Relaxed structures from a DFT study of these cases:
- tetrakis(dimethylamido)hafnium adsorbed on a full inhibitor layer of butanoic acid (bound by nPrCOOH + NH2* → C4H7O2* + NH3; 4.3 per nm²) on amorphous Si3N4 with 4.3 NH2 and 4.3 NH per nm²
- the reaction [C4H7O2]* + Hf(NMe2)4 → NMe2* + [C4H7O2]Hf(NMe2)3 (Hf(NMe2)4 = tetrakis(dimethylamido)hafnium) at a full inhibitor layer of butanoic acid (bound by nPrCOOH + NH2* → C4H7O2* + NH3; 4.3 per nm²) on amorphous Si3N4 with 4.3 NH2 and 4.3 NH per nm²
- the reaction N-H* + Hf(NMe2)4 → N-Hf(NMe2)3* + HNMe2 (Hf(NMe2)4 = tetrakis(dimethylamido)hafnium) at a full inhibitor layer of butanoic acid (bound by nPrCOOH + NH2* → C4H7O2* + NH3; 4.3 per nm²) on amorphous Si3N4 with 4.3 NH2 and 4.3 NH per nm²
- tetrakis(dimethylamido)hafnium adsorbed on a full inhibitor layer of butanoic acid (bound by nPrCOOH + NH2* → C4H7O2* + NH3; 4.3 per nm²), less one molecule per cell, on amorphous Si3N4 with 4.3 NH2 and 4.3 NH per nm²
- the reaction N-H* + Hf(NMe2)4 → N-Hf(NMe2)3* + HNMe2 (Hf(NMe2)4 = tetrakis(dimethylamido)hafnium) at a full inhibitor layer of butanoic acid (bound by nPrCOOH + NH2* → C4H7O2* + NH3; 4.3 per nm²), less one molecule per cell, on amorphous Si3N4 with 4.3 NH2 and 4.3 NH per nm²
- the reaction [C4H7O2]* + Hf(NMe2)4 → NMe2* + [C4H7O2]Hf(NMe2)3 (Hf(NMe2)4 = tetrakis(dimethylamido)hafnium) at a full inhibitor layer of butanoic acid (bound by nPrCOOH + NH2* → C4H7O2* + NH3; 4.3 per nm²), less one molecule per cell, on amorphous Si3N4 with 4.3 NH2 and 4.3 NH per nm²

They can include metastable forms and reference structures, such as a clean host or a free molecule. Learned potentials proposed many of the starting structures, and made any amorphous part.

A slab (C28H77HfN45O10Si31), relaxed in r2SCAN+rVV10 with the first 39 atoms held:
192
Lattice="10.7284 0 0 0.5929 10.8538 0 0 0 32.5" pbc="T T F"
H 2.188 4.547 6
H 5.754 2.33 6.18
H 10.494 4.261 6.169
H 3.997 7.335 6.398
H 6.981 8.052 6.418
H 3.483 2.948 6.589
H 6.258 10.457 6.727
H 5.228 4.859 6.786
Si 1.007 4.577 6.898
H 1.956 8.568 7.009
H 10.335 1.802 7.179
N 3.734 6.919 7.282
Si 5.192 1.868 7.478
N 3.711 2.662 7.536
N 8.811 6.255 7.483
H 2.967 10.382 7.474
N 5.474 0.144 7.553
H 8.732 0.884 7.606
H 11.187 8.916 7.608
N 0.959 6.191 7.706
Si 7.428 7.49 7.714
N 8.138 0.096 7.828
Si 4.791 5.75 7.882
Si 2.231 7.385 7.867
N 10.335 8.554 8.019
N 1.193 3.546 8.275
Si 10.277 6.88 8.401
N 3.258 10.443 8.433
Si 10.619 2.415 8.501
N 6.178 6.616 8.522
Si 6.697 0.455 8.707
N 6.376 2.136 8.839
Si 2.889 3.427 8.774
Si 9.291 9.658 8.783
Si 8.696 4.95 8.914
N 7.897 8.588 8.904
N 9.094 3.269 8.985
N 3.942 4.813 9.137
N 2.371 7.853 9.543
Si 2.27 0.8 9.611
N 0.549 1.141 9.553
Si 3.479 9.262 9.638
Si 7.492 3.036 9.832
N 9.804 5.954 9.791
N 7.269 4.741 9.882
N 3.087 2.268 9.994
N 4.977 8.647 10.032
Si 6.636 8.919 10.035
Si 6.414 6.198 10.216
N 7.105 10.532 10.336
N 9.646 10.539 10.303
Si 3.916 5.095 10.828
N 3.42 10.568 10.808
Si 10.535 0.256 10.881
Si 1.955 7.074 11.11
N 7.03 7.588 11.084
N 4.997 6.293 11.228
N 2.282 5.337 11.276
N 7.774 2.475 11.465
Si 10.014 5.76 11.463
Si 8.428 10.337 11.499
Si 3.666 2.46 11.613
N 4.649 3.808 11.641
Si 4.699 7.94 11.64
N 0.967 9.674 11.597
N 11.1 7.061 11.759
N 10.483 4.108 11.862
N 3.03 7.997 12.145
N 4.751 1.267 12.177
N 10.498 1.357 12.246
Si 9.423 2.74 12.263
Si 1.43 4.233 12.339
N 8.955 8.868 12.329
Si 4.385 10.709 12.253
Si 10.63 8.583 12.435
Si 6.445 1.736 12.51
N 8.693 6.019 12.504
Si 7.934 7.514 12.499
N 2.218 2.704 12.557
H 4.908 4.127 12.572
N 5.274 9.278 12.616
Si 2.136 9.367 12.84
N 7.375 0.374 12.881
Si 1.283 1.387 13.185
N 2.947 10.838 13.306
H 8.733 5.507 13.393
H 5.51 9.141 13.59
H 7.901 10.694 13.735
O 6.264 2.8 13.803
O 9.032 2.776 13.876
O 1.273 4.923 13.865
O 6.998 7.521 13.895
N 0.849 8.847 13.872
O 3.444 5.373 14.224
C 2.288 5.404 14.592
O 0.821 1.709 14.739
H 0.878 8.226 14.665
C 5.666 2.398 14.953
C 8.903 3.492 14.98
O 8.761 4.698 14.995
O 5.313 1.253 15.131
C 7.536 7.592 15.137
O 8.678 7.932 15.335
H 9.382 0.719 15.44
H 7.678 1.043 15.628
H 4.672 4.111 15.617
C 1.669 1.756 15.808
H 6.401 4.169 15.831
H 0.818 6.402 15.755
H 5.562 7.108 15.761
H 3.025 7.753 15.791
C 5.534 3.513 15.942
C 1.817 5.976 15.896
O 2.353 2.722 16.026
H 2.581 10.57 15.996
C 8.649 1.18 16.105
C 8.949 2.667 16.24
C 6.559 7.178 16.198
H 6.67 9.965 16.332
H 6.862 6.161 16.47
C 2.788 6.965 16.518
C 1.603 0.513 16.645
H 9.963 2.808 16.64
H 1.67 5.117 16.564
H 3.732 6.453 16.719
H 5.035 9.444 16.729
H 0.547 0.266 16.794
H 8.291 3.152 16.966
C 6.064 9.479 17.101
H 9.144 10.253 17.335
H 4.464 2.399 17.406
C 5.349 3.032 17.372
H 10.069 5.245 17.374
C 6.582 8.086 17.422
C 8.633 0.482 17.458
H 1.341 8.173 17.596
H 3.419 0.783 17.737
H 6.198 2.404 17.661
C 2.234 7.574 17.796
H 7.604 8.14 17.805
H 8.453 5.659 17.933
C 2.368 0.586 17.957
H 9.542 0.689 18.028
H 9.741 6.878 17.973
H 6.078 10.13 17.977
H 7.791 0.815 18.071
H 4.31 4.785 18.102
C 9.525 5.821 18.135
H 5.973 7.625 18.208
H 6.06 4.851 18.339
H 2.971 8.218 18.279
C 5.19 4.186 18.351
H 2.926 10.452 18.424
H 1.86 2.627 18.492
H 1.951 6.797 18.513
C 1.826 1.626 18.928
H 10.112 3.356 19.04
H 0.789 1.408 19.198
H 11.164 9.912 19.297
H 5.065 3.824 19.373
H 8.477 3.819 19.539
N 9.873 5.415 19.477
C 9.548 4.021 19.709
H 8.681 9.575 19.675
H 2.407 1.643 19.853
H 2.316 4.712 20.03
H 1.554 8.989 20.31
C 0.568 9.46 20.292
H 3.585 5.895 20.388
N 10.262 8.492 20.58
C 8.95 9.103 20.632
H 9.78 3.728 20.739
C 2.754 5.319 20.825
H 8.18 8.357 20.855
Hf 10.521 6.526 21.049
H 0.572 10.285 21.023
H 7.651 5.992 21.438
N 1.759 6.184 21.409
H 8.89 9.881 21.41
H 3.194 4.637 21.569
H 3.134 7.646 22.099
C 7.94 5.84 22.484
C 2.306 7.017 22.461
N 9.371 5.992 22.653
H 7.603 4.83 22.768
H 1.54 7.697 22.862
H 7.37 6.558 23.094
H 2.687 6.424 23.306
C 9.777 5.732 24.015
H 10.86 5.827 24.121
H 9.501 4.715 24.334
H 9.307 6.43 24.724

A slab (C20H53N41O10Si31), relaxed in r2SCAN+rVV10 with the first 39 atoms held:
155
Lattice="10.7284 0 0 0.5929 10.8538 0 0 0 27.5" pbc="T T F"
H 2.188 4.547 6
H 5.754 2.33 6.18
H 10.494 4.261 6.169
H 3.997 7.335 6.398
H 6.981 8.052 6.417
H 3.483 2.948 6.589
H 6.258 10.457 6.727
H 5.228 4.859 6.786
Si 1.007 4.577 6.898
H 1.956 8.568 7.009
H 10.335 1.802 7.178
N 3.734 6.919 7.282
Si 5.192 1.868 7.478
N 3.711 2.662 7.536
N 8.811 6.255 7.483
H 2.967 10.382 7.474
N 5.474 0.144 7.553
H 8.732 0.884 7.605
H 11.187 8.916 7.608
N 0.959 6.191 7.706
Si 7.428 7.49 7.714
N 8.138 0.096 7.828
Si 4.791 5.75 7.882
Si 2.231 7.385 7.867
N 10.335 8.554 8.019
N 1.193 3.546 8.275
Si 10.277 6.88 8.401
N 3.258 10.443 8.433
Si 10.619 2.415 8.501
N 6.178 6.616 8.522
Si 6.697 0.455 8.707
N 6.376 2.136 8.839
Si 2.889 3.427 8.774
Si 9.291 9.658 8.783
Si 8.696 4.95 8.914
N 7.897 8.588 8.904
N 9.094 3.269 8.985
N 3.942 4.813 9.137
N 2.371 7.853 9.543
Si 2.27 0.799 9.611
N 0.549 1.141 9.553
Si 3.479 9.262 9.638
Si 7.493 3.035 9.831
N 9.804 5.954 9.791
N 7.269 4.741 9.882
N 3.087 2.267 9.993
N 4.977 8.648 10.033
Si 6.636 8.918 10.035
Si 6.413 6.197 10.217
N 7.104 10.532 10.335
N 9.645 10.543 10.302
Si 3.914 5.096 10.828
N 3.421 10.568 10.809
Si 10.535 0.258 10.88
Si 1.953 7.076 11.11
N 7.029 7.587 11.087
N 4.995 6.293 11.229
N 2.279 5.338 11.274
N 7.776 2.475 11.464
Si 10.013 5.761 11.463
Si 8.427 10.34 11.497
Si 3.667 2.46 11.611
N 4.649 3.808 11.638
Si 4.698 7.94 11.641
N 0.967 9.675 11.594
N 11.099 7.062 11.759
N 10.482 4.109 11.865
N 3.028 7.999 12.145
N 4.751 1.268 12.178
N 10.499 1.358 12.245
Si 9.423 2.74 12.266
Si 1.429 4.235 12.338
N 8.953 8.871 12.325
Si 4.387 10.708 12.255
Si 10.628 8.585 12.433
Si 6.447 1.74 12.507
N 8.689 6.017 12.501
Si 7.935 7.515 12.5
N 2.219 2.707 12.555
H 4.909 4.127 12.568
N 5.275 9.275 12.621
Si 2.135 9.369 12.839
N 7.375 0.376 12.88
Si 1.285 1.39 13.183
N 2.947 10.839 13.308
H 8.755 5.516 13.396
H 5.501 9.133 13.597
H 7.876 10.686 13.725
O 6.268 2.814 13.792
O 9.028 2.769 13.88
O 1.274 4.929 13.864
O 7.022 7.52 13.917
N 0.846 8.852 13.869
O 3.447 5.386 14.189
C 2.296 5.422 14.571
O 0.816 1.715 14.734
H 0.864 8.236 14.666
C 5.665 2.417 14.94
C 8.929 3.483 14.988
O 8.825 4.693 15.009
O 5.326 1.269 15.125
C 7.638 7.499 15.126
O 8.797 7.812 15.269
H 9.387 0.703 15.458
H 7.683 1.051 15.58
H 4.615 4.104 15.55
H 2.988 7.828 15.653
C 1.654 1.786 15.807
H 6.334 4.225 15.804
H 0.833 6.409 15.759
H 5.769 6.757 15.814
C 5.487 3.543 15.908
C 1.849 6.019 15.875
H 6.6 9.854 15.949
O 2.363 2.739 15.996
C 8.635 1.169 16.098
H 2.584 10.617 16.108
C 8.947 2.653 16.249
C 6.729 7.059 16.236
H 4.977 9.238 16.262
C 2.821 7.057 16.415
H 1.758 5.177 16.573
H 3.791 6.581 16.572
C 1.543 0.579 16.691
H 9.948 2.792 16.679
H 7.206 6.18 16.678
C 5.955 9.423 16.718
H 0.484 0.317 16.77
H 8.266 3.14 16.954
H 4.506 2.311 17.335
C 5.272 3.085 17.34
C 6.551 8.149 17.296
H 9.011 10.235 17.295
C 8.548 0.455 17.441
H 5.824 10.195 17.478
H 1.391 8.225 17.558
H 6.187 2.621 17.723
C 2.333 7.689 17.708
H 7.523 8.362 17.748
H 3.272 0.885 17.916
H 3.883 4.634 17.912
H 9.449 0.604 18.041
H 7.702 0.818 18.029
C 2.202 0.719 18.055
H 5.91 7.753 18.089
H 3.066 8.398 18.098
C 4.84 4.227 18.247
H 5.568 5.043 18.245
H 1.741 2.803 18.44
H 2.162 6.93 18.475
H 2.696 10.616 18.575
C 1.608 1.83 18.913
H 0.539 1.674 19.076
H 4.718 3.893 19.279
H 2.088 1.865 19.892

A slab (C24H72HfN46O8Si31), relaxed in r2SCAN+rVV10 with the first 39 atoms held:
182
Lattice="10.7284 0 0 0.5929 10.8538 0 0 0 30" pbc="T T F"
H 2.188 4.547 6
H 5.754 2.33 6.18
H 10.494 4.261 6.169
H 3.997 7.335 6.398
H 6.981 8.052 6.418
H 3.483 2.948 6.589
H 6.258 10.457 6.727
H 5.228 4.859 6.786
Si 1.007 4.577 6.898
H 1.956 8.568 7.009
H 10.335 1.802 7.178
N 3.734 6.919 7.282
Si 5.192 1.868 7.478
N 3.711 2.662 7.536
N 8.811 6.255 7.483
H 2.967 10.382 7.474
N 5.474 0.144 7.553
H 8.732 0.884 7.606
H 11.187 8.916 7.608
N 0.959 6.191 7.706
Si 7.428 7.49 7.714
N 8.138 0.096 7.828
Si 4.791 5.75 7.882
Si 2.231 7.385 7.867
N 10.335 8.554 8.019
N 1.193 3.546 8.275
Si 10.277 6.88 8.401
N 3.258 10.443 8.433
Si 10.619 2.415 8.501
N 6.178 6.616 8.522
Si 6.697 0.455 8.707
N 6.376 2.136 8.839
Si 2.889 3.427 8.774
Si 9.291 9.658 8.783
Si 8.696 4.95 8.914
N 7.897 8.588 8.904
N 9.094 3.269 8.985
N 3.942 4.813 9.137
N 2.371 7.853 9.543
Si 2.257 0.794 9.617
N 0.538 1.147 9.573
Si 3.477 9.263 9.641
Si 7.491 3.031 9.84
N 9.804 5.954 9.781
N 7.275 4.742 9.893
N 3.088 2.258 9.981
N 4.977 8.649 10.034
Si 6.635 8.922 10.035
Si 6.418 6.198 10.214
N 7.108 10.531 10.339
N 9.645 10.526 10.314
Si 3.938 5.083 10.828
N 3.399 10.559 10.819
Si 10.517 0.279 10.909
Si 1.973 7.065 11.099
N 7.023 7.593 11.093
N 5.007 6.288 11.236
N 2.31 5.337 11.273
Si 10.042 5.75 11.444
N 7.76 2.455 11.465
Si 8.428 10.329 11.511
Si 3.671 2.447 11.594
N 4.672 3.784 11.621
Si 4.709 7.942 11.641
N 0.949 9.697 11.631
N 0.385 7.057 11.721
N 10.532 4.113 11.819
N 3.034 7.995 12.14
N 4.738 1.246 12.159
N 10.466 1.371 12.29
Si 9.408 2.789 12.305
Si 1.456 4.228 12.318
N 8.959 8.844 12.349
Si 4.356 10.707 12.274
Si 10.637 8.559 12.414
Si 6.433 1.699 12.488
N 2.225 2.691 12.534
N 8.739 6.029 12.509
Si 7.931 7.499 12.506
H 4.898 4.09 12.565
N 5.261 9.281 12.629
Si 2.129 9.354 12.848
N 7.378 0.357 12.901
Si 1.274 1.412 13.21
H 8.534 5.281 13.17
N 2.907 10.838 13.334
H 5.55 9.196 13.595
H 7.776 10.616 13.705
O 6.245 2.71 13.826
N 8.977 3.347 13.863
O 1.377 4.939 13.863
O 7.053 7.434 13.935
N 0.864 8.734 13.866
O 3.602 4.979 14.166
H 8.247 2.918 14.407
H 9.73 3.679 14.451
H 0.999 7.963 14.504
C 2.481 5.191 14.579
O 0.899 2 14.711
H 3.913 7.56 14.747
H 9.36 0.441 14.927
C 5.679 2.226 14.967
O 5.256 1.1 15.056
C 7.27 8.085 15.1
O 7.529 9.265 15.148
H 9.734 6.77 15.258
H 7.696 5.345 15.389
H 0.69 10.555 15.47
C 10.754 1.794 15.723
H 5.394 4.194 15.66
C 10.087 0.455 15.753
C 3.638 7.794 15.778
H 2.764 8.449 15.759
C 2.184 5.734 15.949
H 1.278 6.34 15.903
C 5.737 3.238 16.068
H 10.053 5.324 16.221
C 9.476 6.25 16.186
H 4.445 8.375 16.228
H 6.804 3.375 16.281
C 7.989 5.949 16.251
H 6.064 6.895 16.344
C 7.113 7.2 16.302
O 10.583 2.682 16.525
H 3.402 0.356 16.553
H 7.38 0.608 16.562
H 1.917 4.864 16.561
H 4.225 5.871 16.572
C 3.342 6.515 16.553
H 9.793 6.877 17.025
H 2.526 10.317 16.987
C 9.421 0.114 17.081
H 7.773 5.352 17.141
H 9.815 9.891 17.084
H 1.999 1.221 17.204
H 3.92 2.905 17.162
H 7.327 7.806 17.185
C 2.583 0.302 17.282
C 8.118 0.864 17.326
H 8.289 1.941 17.317
C 5 2.85 17.337
H 5.209 1.804 17.575
H 3.101 6.749 17.595
H 10.13 0.313 17.892
H 5.451 9.976 18.158
H 7.689 0.605 18.297
H 5.199 4.794 18.304
H 1.007 3.924 18.398
C 5.402 3.738 18.507
H 4.06 8.923 18.5
N 3.064 0.147 18.637
H 6.472 3.641 18.713
C 4.548 9.869 18.781
H 9.82 2.594 19.168
H 2.574 3.746 19.209
H 4.864 3.459 19.415
C 1.488 3.733 19.367
H 1.501 9.423 19.815
H 4.877 9.758 19.823
N 1.057 2.463 19.921
H 1.246 4.576 20.035
C 10.352 2.43 20.115
Hf 2.478 1.076 20.343
H 10.043 1.463 20.519
H 5.604 0.737 20.594
H 10.022 3.21 20.82
C 1.5 9.359 20.908
H 6.098 2.356 21.1
H 1.967 8.401 21.188
H 11.179 9.315 21.239
C 5.433 1.513 21.345
N 4.043 1.913 21.365
N 2.198 10.488 21.486
H 4.402 3.904 22.001
H 5.759 1.119 22.319
C 3.817 3.013 22.28
H 2.761 3.302 22.287
C 2.227 10.42 22.93
H 2.175 0.421 23.345
H 4.098 2.753 23.312
H 2.726 9.505 23.286
H 1.214 10.423 23.359

A slab (C24H72HfN46O8Si31), relaxed in r2SCAN+rVV10 with the first 39 atoms held:
182
Lattice="10.7284 0 0 0.5929 10.8538 0 0 0 30" pbc="T T F"
H 2.188 4.547 6
H 5.754 2.33 6.18
H 10.494 4.261 6.169
H 3.997 7.335 6.398
H 6.981 8.052 6.418
H 3.483 2.948 6.589
H 6.258 10.457 6.727
H 5.228 4.859 6.786
Si 1.007 4.577 6.898
H 1.956 8.568 7.009
H 10.335 1.802 7.178
N 3.734 6.919 7.282
Si 5.192 1.868 7.478
N 3.711 2.662 7.536
N 8.811 6.255 7.483
H 2.967 10.382 7.474
N 5.474 0.144 7.553
H 8.732 0.884 7.606
H 11.187 8.916 7.608
N 0.959 6.191 7.706
Si 7.428 7.49 7.714
N 8.138 0.096 7.828
Si 4.791 5.75 7.882
Si 2.231 7.385 7.867
N 10.335 8.554 8.019
N 1.193 3.546 8.275
Si 10.277 6.88 8.401
N 3.258 10.443 8.433
Si 10.619 2.415 8.501
N 6.178 6.616 8.522
Si 6.697 0.455 8.707
N 6.376 2.136 8.839
Si 2.889 3.427 8.774
Si 9.291 9.658 8.783
Si 8.696 4.95 8.914
N 7.897 8.588 8.904
N 9.094 3.269 8.985
N 3.942 4.813 9.137
N 2.371 7.853 9.543
Si 2.263 0.798 9.614
N 0.542 1.141 9.561
Si 3.479 9.263 9.638
Si 7.493 3.033 9.834
N 9.802 5.96 9.783
N 7.269 4.74 9.882
N 3.087 2.265 9.995
N 4.977 8.645 10.032
Si 6.636 8.918 10.035
Si 6.419 6.198 10.213
N 7.106 10.53 10.343
N 9.647 10.52 10.311
Si 3.93 5.09 10.83
N 3.411 10.564 10.811
Si 10.523 0.267 10.896
Si 1.961 7.073 11.108
N 7.037 7.587 11.082
N 5.006 6.29 11.233
N 2.302 5.343 11.284
Si 10.032 5.748 11.445
N 7.761 2.465 11.46
Si 8.431 10.323 11.507
Si 3.663 2.451 11.617
N 4.65 3.798 11.649
Si 4.699 7.939 11.64
N 0.955 9.686 11.623
N 11.103 7.057 11.745
N 10.522 4.108 11.799
N 3.029 7.998 12.148
N 4.742 1.255 12.189
N 10.476 1.369 12.26
Si 9.414 2.781 12.294
Si 1.438 4.229 12.317
Si 4.369 10.703 12.262
Si 10.631 8.569 12.435
N 8.952 8.848 12.36
Si 6.444 1.721 12.49
N 8.704 5.995 12.484
Si 7.938 7.485 12.496
N 2.213 2.696 12.554
H 4.902 4.108 12.585
N 5.269 9.278 12.615
N 7.401 0.38 12.887
Si 2.128 9.359 12.854
Si 1.267 1.388 13.184
H 8.606 5.316 13.237
N 2.931 10.835 13.318
H 5.537 9.142 13.581
H 7.842 10.696 13.728
O 6.248 2.74 13.822
N 9.026 3.297 13.887
O 1.283 4.878 13.875
O 6.976 7.522 13.877
N 0.85 8.794 13.881
O 3.451 5.3 14.313
H 9.845 3.574 14.416
H 8.441 2.71 14.462
H 0.928 8.091 14.599
O 0.748 1.672 14.742
C 2.294 5.255 14.672
C 5.868 2.218 15.014
C 7.452 7.281 15.118
O 5.747 1.026 15.192
O 8.621 7.076 15.347
H 3.165 7.956 15.501
H 4.786 3.854 15.744
C 1.604 1.669 15.796
O 2.637 2.29 15.798
H 5.649 6.494 15.825
H 6.513 3.966 16.002
H 0.821 6.043 15.993
H 5.782 8.222 15.993
C 5.663 3.273 16.056
C 1.803 5.564 16.062
C 6.342 7.289 16.128
H 1.619 4.579 16.509
C 2.837 7.833 16.537
H 1.613 10.653 16.487
H 1.853 8.3 16.642
H 8.882 4.563 16.664
H 3.766 5.91 16.836
C 1.091 0.808 16.912
H 10.239 3.466 16.943
C 2.774 6.361 16.919
H 10.784 1.106 17.103
H 8.576 2.883 17.156
H 3.534 8.383 17.174
C 9.235 3.744 17.309
H 4.615 2.041 17.44
C 5.488 2.695 17.449
H 8.478 8.517 17.489
H 7.434 6.242 17.648
C 6.807 7.135 17.566
H 6.351 2.066 17.689
H 2.966 0.556 17.907
H 2.472 6.267 17.966
H 6.954 9.256 17.993
H 8.073 0.399 18.069
C 7.568 8.355 18.071
C 1.942 0.837 18.171
H 2.319 2.969 18.207
H 5.93 6.957 18.195
H 4.467 4.403 18.316
H 9.816 6.13 18.273
C 5.339 3.773 18.509
H 6.219 4.422 18.536
N 9.259 4.133 18.701
H 0.446 5.058 18.676
H 1.572 0.066 18.856
H 9.491 1.091 18.874
C 1.94 2.191 18.871
C 10.121 5.283 18.906
C 8.529 0.587 19.053
H 7.854 8.237 19.118
H 0.933 2.473 19.197
H 5.826 0.55 19.365
H 5.224 3.341 19.505
H 9.356 10.463 19.502
H 2.581 2.174 19.755
N 7.686 1.396 19.913
H 10.078 5.625 19.946
H 7.426 6.039 20.129
C 6.445 0.744 20.254
Hf 8.608 3.135 20.366
H 7.215 10.629 20.743
H 5.864 1.367 20.937
H 5.872 5.765 20.928
C 6.964 5.72 21.065
N 7.408 4.392 21.419
H 10.046 0.562 21.456
H 0.979 1.179 21.511
N 10.184 2.654 21.585
H 1.316 3.663 21.797
H 7.221 6.457 21.843
C 10.685 1.332 21.893
H 10.6 4.673 22.012
C 0.285 3.675 22.189
H 5.735 3.876 22.614
C 6.834 3.943 22.672
H 7.212 2.95 22.939
H 10.72 1.159 22.979
H 0.353 3.544 23.28
H 7.078 4.622 23.502

A slab (C24H72HfN46O8Si31), relaxed in r2SCAN+rVV10 with the first 39 atoms held:
182
Lattice="10.7284 0 0 0.5929 10.8538 0 0 0 30" pbc="T T F"
H 2.188 4.547 6
H 5.754 2.33 6.18
H 10.494 4.261 6.169
H 3.997 7.335 6.398
H 6.981 8.052 6.418
H 3.483 2.948 6.589
H 6.258 10.457 6.727
H 5.228 4.859 6.786
Si 1.007 4.577 6.898
H 1.956 8.568 7.009
H 10.335 1.802 7.178
N 3.734 6.919 7.282
Si 5.192 1.868 7.478
N 3.711 2.662 7.536
N 8.811 6.255 7.483
H 2.967 10.382 7.474
N 5.474 0.144 7.553
H 8.732 0.884 7.606
H 11.187 8.916 7.608
N 0.959 6.191 7.706
Si 7.428 7.49 7.714
N 8.138 0.096 7.828
Si 4.791 5.75 7.882
Si 2.231 7.385 7.867
N 10.335 8.554 8.019
N 1.193 3.546 8.275
Si 10.277 6.88 8.401
N 3.258 10.443 8.433
Si 10.619 2.415 8.501
N 6.178 6.616 8.522
Si 6.697 0.455 8.707
N 6.376 2.136 8.839
Si 2.889 3.427 8.774
Si 9.291 9.658 8.783
Si 8.696 4.95 8.914
N 7.897 8.588 8.904
N 9.094 3.269 8.985
N 3.942 4.813 9.137
N 2.371 7.853 9.543
Si 2.264 0.798 9.613
N 0.542 1.14 9.56
Si 3.479 9.263 9.638
Si 7.492 3.033 9.835
N 9.802 5.96 9.783
N 7.27 4.741 9.883
N 3.088 2.265 9.995
N 4.977 8.645 10.032
Si 6.637 8.918 10.035
Si 6.419 6.198 10.213
N 7.107 10.53 10.342
N 9.646 10.52 10.31
Si 3.93 5.09 10.831
N 3.411 10.564 10.811
Si 10.523 0.268 10.894
Si 1.962 7.073 11.108
N 7.037 7.587 11.082
N 5.007 6.29 11.234
N 2.302 5.343 11.284
Si 10.033 5.748 11.445
N 7.76 2.466 11.461
Si 8.432 10.324 11.507
Si 3.663 2.452 11.617
Si 4.699 7.939 11.64
N 0.955 9.687 11.623
N 4.651 3.799 11.65
N 11.105 7.057 11.747
N 10.523 4.109 11.801
N 3.029 7.997 12.149
N 4.742 1.255 12.189
N 10.475 1.369 12.258
Si 9.414 2.781 12.295
Si 1.439 4.23 12.318
Si 4.369 10.703 12.261
Si 10.632 8.569 12.435
N 8.953 8.849 12.359
Si 6.444 1.72 12.492
N 8.705 5.996 12.485
Si 7.938 7.485 12.495
N 2.213 2.696 12.554
H 4.9 4.108 12.587
N 5.27 9.278 12.614
N 7.402 0.378 12.887
Si 2.128 9.36 12.853
Si 1.266 1.388 13.183
H 8.603 5.316 13.237
N 2.931 10.835 13.318
H 5.537 9.145 13.58
H 7.842 10.692 13.727
O 6.247 2.732 13.829
N 9.026 3.296 13.887
O 1.288 4.877 13.877
O 6.975 7.525 13.874
N 0.851 8.794 13.88
O 3.457 5.294 14.312
H 9.842 3.583 14.414
H 8.448 2.706 14.466
H 0.93 8.089 14.597
O 0.747 1.673 14.74
C 2.302 5.247 14.675
C 5.86 2.206 15.017
C 7.443 7.281 15.117
O 5.738 1.014 15.191
O 8.61 7.072 15.353
H 3.149 7.956 15.518
C 1.603 1.652 15.794
O 2.629 2.284 15.81
H 4.762 3.828 15.754
H 5.633 6.501 15.812
H 6.487 3.96 16.005
H 0.832 6.016 16.011
H 5.769 8.228 15.98
C 5.647 3.258 16.061
C 1.818 5.544 16.07
C 6.326 7.294 16.12
H 1.618 10.616 16.433
H 1.644 4.555 16.512
H 8.838 4.49 16.595
C 2.83 7.819 16.555
H 1.84 8.271 16.669
H 3.784 5.904 16.828
C 1.1 0.758 16.887
H 10.228 3.442 16.894
C 2.789 6.343 16.925
H 0.064 1.048 17.095
H 8.585 2.813 17.125
H 3.521 8.375 17.193
C 9.217 3.697 17.257
H 4.616 2.017 17.453
C 5.485 2.677 17.455
H 8.454 8.518 17.481
H 7.406 6.244 17.643
C 6.783 7.14 17.56
H 6.354 2.053 17.686
H 2.983 0.483 17.859
H 2.501 6.237 17.975
H 6.935 9.259 17.995
H 7.999 0.393 18.111
C 1.96 0.752 18.14
H 9.74 6.106 18.131
C 7.547 8.355 18.067
H 2.333 2.884 18.24
H 5.903 6.964 18.186
H 4.447 4.362 18.353
C 5.341 3.754 18.517
H 6.205 4.424 18.508
N 9.228 4.117 18.639
H 0.387 5.106 18.643
C 10.046 5.304 18.819
H 2.192 10.814 18.803
H 9.442 1.078 18.876
C 1.958 2.085 18.881
C 8.477 0.586 19.083
H 7.838 8.233 19.113
H 0.952 2.355 19.217
H 5.777 0.586 19.465
H 5.268 3.323 19.517
H 9.305 10.466 19.538
H 2.601 2.042 19.763
H 9.945 5.698 19.837
N 7.663 1.414 19.953
H 7.271 5.95 20.042
C 6.425 0.78 20.333
Hf 8.628 3.145 20.339
H 7.197 10.667 20.826
H 5.874 1.417 21.028
C 6.997 5.722 21.074
H 5.898 5.753 21.141
H 0.893 1.032 21.543
N 10.232 2.632 21.501
N 7.526 4.435 21.465
H 9.91 0.561 21.595
H 1.445 3.484 21.56
H 10.838 4.641 21.672
H 7.383 6.531 21.715
C 10.629 1.311 21.932
C 0.434 3.638 21.968
C 7.265 4.145 22.862
H 10.687 1.246 23.03
H 7.712 3.189 23.148
H 0.517 3.634 23.065
H 6.187 4.087 23.071
H 7.684 4.918 23.525
